Relaxed structures: P63/mmc MoTe2(0001) on R-3m KLaO2(0001)

2 cells of MoTe2(0001) on 2 of KLaO2(0001), with [11-20] along [11-20]; the film is strained by +4.4% and +4.4% in the plane and −3.0% along its normal. The learned potential PET-MAD placed the film on the substrate, for up to three pairs of terminations. DFT then relaxed up to 6 Å on each side of the interface, with the rest of the substrate held and the rest of the film rigid, and the same atoms of each slab alone.

The interface (6 K, 6 La, 8 Mo, 12 O and 16 Te atoms), relaxed in r2SCAN+rVV10:
48
Lattice="-1.8516 3.2071 0 -5.5549 -3.2071 0 0 0 60.48" pbc="T T F"
K -3.869 -0.097 7.689
O -1.964 -1.133 9.252
O -5.497 -1.035 9.447
La -1.847 1.075 10.391
La -3.72 -2.144 10.631
O -1.913 3.171 11.687
O -3.661 0.026 11.766
K -5.555 -1.069 13.592
K -1.852 -1.069 13.592
O -3.703 -2.138 15.477
O -1.852 1.069 15.477
La -3.703 0 16.675
La 0 0 16.675
O -5.555 -1.069 17.874
O -1.852 -1.069 17.874
K -3.703 -2.138 19.758
K -1.852 1.069 19.758
O -3.755 -0.032 21.563
O -7.338 0.037 21.666
La -3.696 2.14 22.698
La -5.566 -1.077 22.973
O -1.931 1.021 23.868
O -5.427 1.14 24.063
K -3.532 0.095 25.687
Te -5.336 1.188 28.73
Te -1.624 1.193 28.71
Mo -7.192 0.116 30.443
Mo -3.474 0.125 30.445
Te -5.332 1.19 32.18
Te -1.628 1.191 32.184
Te -7.181 0.124 35.628
Te -3.478 0.124 35.628
Mo -5.328 1.192 37.377
Mo -1.625 1.192 37.377
Te -7.178 0.124 39.126
Te -3.475 0.124 39.126
Te -5.327 1.197 42.535
Te -1.623 1.197 42.535
Mo -7.179 0.128 44.284
Mo -3.476 0.128 44.284
Te -5.326 1.196 46.03
Te -1.623 1.196 46.03
Te -7.184 0.122 49.394
Te -3.481 0.122 49.394
Mo -5.332 1.192 51.136
Mo -1.628 1.192 51.136
Te -7.181 0.122 52.881
Te -3.478 0.122 52.881

The strained slab of P63/mmc MoTe2(0001) alone (8 Mo and 16 Te atoms), relaxed in r2SCAN+rVV10:
24
Lattice="-1.8516 3.2071 0 -5.5549 -3.2071 0 0 0 38.4" pbc="T T F"
Te -5.333 1.193 7.132
Te -1.63 1.193 7.132
Mo -7.184 0.124 8.869
Mo -3.481 0.124 8.869
Te -5.332 1.193 10.607
Te -1.629 1.193 10.607
Te -7.183 0.127 13.999
Te -3.479 0.127 13.999
Mo -5.33 1.196 15.747
Mo -1.626 1.196 15.747
Te -7.18 0.128 17.497
Te -3.477 0.128 17.497
Te -3.477 -2.007 20.906
Te -1.625 1.201 20.906
Mo -5.329 -3.075 22.654
Mo -3.478 0.132 22.654
Te -5.328 1.199 24.401
Te -1.625 1.199 24.401
Te -7.186 0.126 27.765
Te -3.483 0.126 27.765
Mo -5.333 1.195 29.507
Mo -1.63 1.195 29.507
Te -7.183 0.126 31.251
Te -3.48 0.126 31.251
